Relaxed surfaces of Zn10Sn3O13 (P-3m1)

Miller indices refer to the conventional cell with roughly a = 13.1 Å, c = 5.2 Å. A slab's termination, or an adsorbate's site, needn't be the most stable one. Unless it was free, the lattice is the bulk crystal's, which may come from another functional.

A (10-10) slab (26 O, 6 Sn and 20 Zn atoms), relaxed in r2SCAN:
52
Lattice="5.2724 0 0 0 13.002 0 0 0 23.5594" pbc="T T F"
O 4.234 1.668 7.201
O 4.234 11.334 7.201
Zn 0.806 1.642 7.475
Zn 0.806 11.36 7.475
Sn 3.693 3.612 7.728
Sn 3.693 9.39 7.728
O 1.608 0 8.042
Zn 3.58 0 7.96
O 1.734 3.135 8.115
O 1.734 9.867 8.115
Sn 1.54 6.501 9.502
O 4.241 3.237 9.818
O 4.241 9.765 9.818
O 4.269 0 9.871
Zn 1.02 3.253 9.902
Zn 1.02 9.749 9.902
Zn 0.966 0 9.974
O 3.491 6.501 10.119
O 1.63 1.643 10.825
Zn 3.613 1.618 10.774
O 1.63 11.359 10.825
Zn 3.613 11.384 10.774
Zn 4.229 4.91 10.868
O 1.016 4.951 10.902
O 1.016 8.051 10.902
Zn 4.229 8.092 10.868
Zn 1.044 1.591 12.692
O 4.256 1.55 12.657
O 3.643 4.858 12.734
O 3.643 8.144 12.734
Zn 1.044 11.411 12.692
O 4.256 11.452 12.657
Zn 1.659 4.883 12.786
Zn 1.659 8.119 12.786
O 1.782 0 13.44
Zn 4.307 6.501 13.586
Zn 4.252 3.248 13.657
O 1.031 3.264 13.742
O 1.003 6.501 13.688
O 1.031 9.738 13.742
Zn 4.252 9.754 13.657
Sn 3.732 0 14.058
O 3.539 3.366 15.445
O 3.539 9.636 15.445
O 3.664 6.501 15.518
Zn 1.692 6.501 15.6
Sn 1.58 2.889 15.831
Sn 1.58 10.113 15.831
Zn 4.466 4.859 16.084
Zn 4.466 8.143 16.084
O 1.038 4.833 16.359
O 1.038 8.169 16.359

A (0001) slab (52 O, 12 Sn and 40 Zn atoms), relaxed in r2SCAN:
104
Lattice="13.002 0 0 -6.501 11.2601 0 0 0 22.8752" pbc="T T F"
O 4.863 0.962 7.473
O 8.139 0.962 7.473
O 3.264 3.73 7.473
O 9.738 3.73 7.473
O 4.902 6.568 7.473
O 8.1 6.568 7.473
Sn 2.907 1.679 7.661
Sn 10.095 1.679 7.661
Zn -1.669 4.656 7.677
Zn 1.669 4.656 7.677
Zn -3.304 7.487 7.677
Zn 3.304 7.487 7.677
Sn 6.501 7.903 7.661
Zn -1.634 10.378 7.677
Zn 1.634 10.378 7.677
Zn 6.501 1.862 7.898
O 6.501 3.753 7.932
Zn 4.863 4.699 7.898
Zn 8.139 4.699 7.898
O -1.65 6.554 7.922
O 1.65 6.554 7.922
Zn 0 7.507 7.945
O 0 9.412 7.922
O 0 3.847 7.963
O -3.17 9.337 7.963
O 3.17 9.337 7.963
O 3.228 1.863 9.732
O 9.774 1.863 9.732
O 6.501 7.533 9.732
Sn 0 3.159 9.935
Sn -3.765 9.68 9.935
Sn 3.765 9.68 9.935
O 6.501 1.798 10.075
O 4.808 4.731 10.075
O 8.194 4.731 10.075
Zn -1.665 6.545 10.086
Zn 1.665 6.545 10.086
Zn 0 9.43 10.086
Zn 6.501 3.753 10.179
O 0 7.507 10.33
Zn 4.787 0.996 10.39
Zn 8.215 0.996 10.39
Zn 3.256 3.648 10.39
Zn 9.746 3.648 10.39
O -1.526 4.615 10.374
O 1.526 4.615 10.374
Zn 4.97 6.616 10.39
Zn 8.032 6.616 10.39
O -3.267 7.631 10.374
O 3.267 7.631 10.374
O -1.741 10.274 10.374
O 1.741 10.274 10.374
O 4.76 0.986 12.502
O 8.242 0.986 12.502
O 3.234 3.629 12.502
O 9.768 3.629 12.502
O 6.501 3.753 12.546
Zn -1.531 4.644 12.485
Zn 1.531 4.644 12.485
O 4.975 6.645 12.502
O 8.027 6.645 12.502
Zn -3.245 7.612 12.485
Zn 3.245 7.612 12.485
Zn -1.714 10.264 12.485
Zn 1.714 10.264 12.485
Zn 0 7.507 12.697
Zn 6.501 1.83 12.789
Zn 4.836 4.715 12.789
Zn 8.166 4.715 12.789
O -1.693 6.529 12.8
O 1.693 6.529 12.8
O 0 9.462 12.8
Sn 2.736 1.58 12.94
Sn 10.266 1.58 12.94
Sn 6.501 8.101 12.94
O 0 3.727 13.143
O -3.273 9.397 13.143
O 3.273 9.397 13.143
O 3.331 1.923 14.912
O 9.671 1.923 14.912
Zn 6.501 3.753 14.93
O 6.501 7.413 14.912
O 0 7.507 14.943
O 6.501 1.849 14.953
O 4.851 4.706 14.953
O 8.151 4.706 14.953
Zn -1.638 6.561 14.977
Zn 1.638 6.561 14.977
Zn 0 9.398 14.977
Zn 4.867 0.882 15.199
Zn 8.135 0.882 15.199
Sn 0 3.357 15.214
Zn 3.197 3.773 15.199
Zn 9.805 3.773 15.199
Zn 4.832 6.604 15.199
Zn 8.17 6.604 15.199
Sn -3.594 9.581 15.214
Sn 3.594 9.581 15.214
O -1.599 4.692 15.403
O 1.599 4.692 15.403
O -3.237 7.53 15.403
O 3.237 7.53 15.403
O -1.638 10.299 15.403
O 1.638 10.299 15.403

A (21-30) slab (78 O, 18 Sn and 60 Zn atoms), relaxed in r2SCAN:
156
Lattice="5.2724 0 0 0 34.4001 0 0 0 30.5517" pbc="T T F"
Sn 3.696 34.117 6.907
O 4.237 1.725 7.081
Zn 0.812 1.66 7.342
O 1.736 0.036 7.419
Sn 1.576 30.61 7.625
O 4.235 4.88 8.203
O 3.537 30.518 8.221
Zn 3.582 3.053 8.343
O 1.608 3.031 8.411
Zn 0.81 4.769 8.446
O 1.034 28.831 8.575
Zn 4.459 28.995 8.788
O 4.244 33.759 9.003
Zn 1.038 33.692 9.054
Sn 3.69 6.549 9.332
O 1.028 31.761 9.414
Zn 4.234 31.843 9.433
O 1.73 5.976 9.54
O 4.267 2.414 10.148
Zn 0.967 2.381 10.235
Zn 1.69 28.107 10.256
O 3.664 28.155 10.311
Zn 3.612 0.581 10.434
O 1.626 0.538 10.452
O 1.038 26.37 10.842
Zn 4.462 26.569 11.019
O 4.237 5.517 11.19
Zn 1.66 31.2 11.209
O 3.647 31.246 11.209
Zn 1.02 5.504 11.271
Sn 3.693 12.123 11.378
Zn 3.61 3.663 11.52
O 1.624 3.667 11.574
O 4.236 14.129 11.57
O 1.006 29.401 11.667
Zn 4.306 29.467 11.734
Zn 0.81 14.059 11.832
O 1.733 12.434 11.901
Sn 1.556 8.748 11.999
O 4.247 0.006 12.235
Zn 1.024 34.373 12.223
Sn 1.582 25.279 12.535
O 3.542 25.888 12.498
O 3.504 8.532 12.592
O 1.026 32.431 12.644
Zn 4.249 32.456 12.62
Zn 4.234 6.772 12.721
O 4.235 17.265 12.714
O 1.022 6.799 12.76
O 1.609 15.411 12.924
Zn 3.581 15.438 12.851
Zn 0.81 17.147 12.957
Zn 1.039 2.991 13.317
O 4.25 2.965 13.276
Zn 1.662 28.795 13.42
O 1.768 1.231 13.457
Zn 1.023 11.693 13.536
O 4.239 11.739 13.469
O 3.649 28.81 13.471
O 1.021 9.744 13.839
Zn 4.234 9.792 13.827
O 1.035 26.959 13.839
Sn 3.693 18.922 13.859
Zn 4.252 27.001 13.905
Sn 3.717 1.028 14.057
O 1.733 18.346 14.057
O 3.506 31.785 14.249
Zn 1.661 6.1 14.514
O 3.647 6.09 14.463
O 4.267 14.784 14.648
Zn 0.966 14.748 14.743
Sn 1.558 32.207 14.722
O 1.034 4.245 14.846
Zn 4.251 4.255 14.768
O 1.024 30.119 14.768
Zn 4.234 30.112 14.815
O 1.626 12.904 14.948
Zn 3.612 12.946 14.913
Zn 1.66 9.168 15.638
O 3.646 9.21 15.603
O 4.239 17.869 15.706
Zn 1.039 26.402 15.737
Zn 4.306 7.367 15.809
Zn 1.022 17.859 15.784
Sn 3.715 24.307 15.83
O 4.249 26.395 15.784
O 1.006 7.33 15.904
Zn 3.612 16.014 16.037
O 1.625 16.024 16.089
O 1.767 24.729 16.303
O 3.54 3.769 16.495
Sn 1.556 21.086 16.495
Zn 1.02 29.513 16.646
Sn 1.58 3.192 16.692
Zn 1.038 12.322 16.725
O 4.251 12.37 16.713
O 4.237 29.556 16.713
Zn 4.25 10.421 17.016
O 1.033 10.375 17.083
O 3.504 20.884 17.095
O 1.624 27.704 17.081
Zn 3.61 27.719 17.131
Zn 4.233 19.124 17.235
O 1.022 19.149 17.276
Zn 4.462 4.967 17.595
O 3.664 6.704 17.628
Zn 1.691 6.676 17.701
O 1.037 4.849 17.838
Zn 1.039 15.342 17.831
O 4.25 15.315 17.792
Zn 1.023 24.059 17.932
O 4.246 24.083 17.908
O 1.768 13.582 17.96
Sn 3.69 31.235 18.016
O 1.73 30.626 18.053
O 1.025 22.108 18.316
Zn 4.248 22.141 18.329
Sn 3.716 13.367 18.552
Zn 4.462 8.055 18.72
O 3.54 9.68 18.65
Zn 0.967 27.048 18.818
O 4.267 27.114 18.884
O 1.037 7.986 18.982
O 3.648 18.447 18.978
Zn 1.662 18.451 19.032
Sn 1.579 9.991 19.173
Zn 4.252 16.61 19.281
O 1.626 25.268 19.343
Zn 3.612 25.315 19.342
O 1.035 16.598 19.361
Zn 0.81 29.945 19.533
O 4.235 30.145 19.71
Zn 1.66 21.534 20.117
O 3.647 21.576 20.1
O 1.609 28.359 20.241
Zn 4.306 19.733 20.317
Zn 3.582 28.407 20.296
O 1.006 19.7 20.404
O 3.543 16.139 21.012
Zn 1.038 24.672 21.118
O 4.244 24.753 21.138
Sn 1.582 15.565 21.219
O 1.028 22.755 21.548
Zn 4.234 22.822 21.498
Zn 0.813 27.52 21.764
O 4.238 27.683 21.977
Zn 4.463 17.346 22.105
O 3.664 19.083 22.141
Zn 1.691 19.062 22.209
O 1.038 17.234 22.349
O 1.736 25.996 22.331
Sn 3.697 25.905 22.927
O 3.537 22.078 23.133
Zn 4.46 20.455 23.21
O 1.035 20.389 23.47
Sn 1.576 22.398 23.645

A (11-20) slab (52 O, 12 Sn and 40 Zn atoms), relaxed in r2SCAN:
104
Lattice="5.2724 0 0 0 22.5202 0 0 0 28.0458" pbc="T T F"
Sn 3.698 1.785 7.006
Sn 1.575 20.735 7.006
O 1.737 1.996 7.57
O 4.237 3.719 7.576
O 1.035 18.801 7.576
O 3.536 20.524 7.57
Zn 0.813 3.601 7.817
Zn 4.46 18.919 7.817
Zn 1.038 0.944 9.026
O 4.244 1.019 8.99
O 1.028 21.501 8.99
Zn 4.234 21.576 9.026
O 1.609 4.727 9.143
Zn 3.582 4.764 9.079
Zn 1.69 17.756 9.079
O 3.664 17.793 9.143
O 4.234 6.584 9.3
O 1.038 15.936 9.3
Zn 0.81 6.424 9.513
Zn 4.463 16.096 9.513
O 1.626 1.881 10.647
Zn 3.613 1.927 10.639
Zn 1.66 20.593 10.639
O 3.646 20.64 10.647
O 4.267 3.781 10.722
Sn 3.691 7.994 10.737
Sn 1.582 14.526 10.737
O 1.005 18.739 10.722
Zn 0.967 3.73 10.8
O 1.73 7.391 10.823
O 3.542 15.129 10.823
Zn 4.305 18.79 10.8
Zn 1.025 0.979 12.274
O 4.247 1.009 12.291
Zn 3.61 4.729 12.316
Zn 1.662 17.791 12.316
O 1.025 21.512 12.291
Zn 4.248 21.541 12.274
O 1.624 4.724 12.368
Zn 1.02 6.584 12.425
O 4.237 6.612 12.353
O 1.035 15.908 12.353
Zn 4.252 15.936 12.425
O 3.648 17.796 12.368
O 1.768 1.968 13.731
O 3.505 20.552 13.731
Sn 1.557 9.611 13.765
Sn 3.716 12.909 13.765
Zn 1.038 3.72 13.946
O 4.249 3.704 13.903
O 1.023 18.817 13.903
Zn 4.234 18.8 13.946
Zn 4.234 7.54 14.1
O 1.023 7.557 14.143
Zn 1.038 14.98 14.1
O 4.249 14.964 14.143
Sn 3.716 1.649 14.281
O 3.505 9.292 14.314
O 1.768 13.228 14.314
Sn 1.557 20.872 14.281
Zn 4.252 4.676 15.62
Zn 1.02 17.844 15.62
O 1.035 4.648 15.693
Zn 1.662 6.531 15.729
O 3.648 6.536 15.678
O 1.624 15.984 15.678
Zn 3.61 15.989 15.729
O 4.237 17.872 15.693
O 1.025 10.251 15.754
Zn 4.248 10.281 15.772
Zn 1.025 12.239 15.772
O 4.247 12.269 15.754
O 3.542 3.869 17.223
Zn 4.305 7.53 17.246
Zn 0.967 14.99 17.246
O 1.73 18.651 17.223
Sn 1.582 3.266 17.308
O 1.005 7.479 17.324
O 4.267 15.042 17.324
Sn 3.691 19.254 17.308
Zn 1.66 9.333 17.407
O 3.646 9.379 17.399
O 1.626 13.141 17.399
Zn 3.613 13.187 17.407
Zn 4.463 4.836 18.533
Zn 0.81 17.684 18.533
O 1.038 4.676 18.746
O 4.234 17.844 18.746
O 3.664 6.533 18.903
O 1.609 15.987 18.903
Zn 1.69 6.496 18.966
Zn 4.234 10.316 19.02
Zn 1.038 12.204 19.02
Zn 3.582 16.024 18.966
O 1.028 10.241 19.055
O 4.244 12.279 19.055
Zn 4.46 7.659 20.228
Zn 0.813 14.861 20.228
O 1.035 7.541 20.469
O 3.536 9.264 20.476
O 1.737 13.256 20.476
O 4.237 14.979 20.469
Sn 1.575 9.475 21.04
Sn 3.698 13.045 21.04
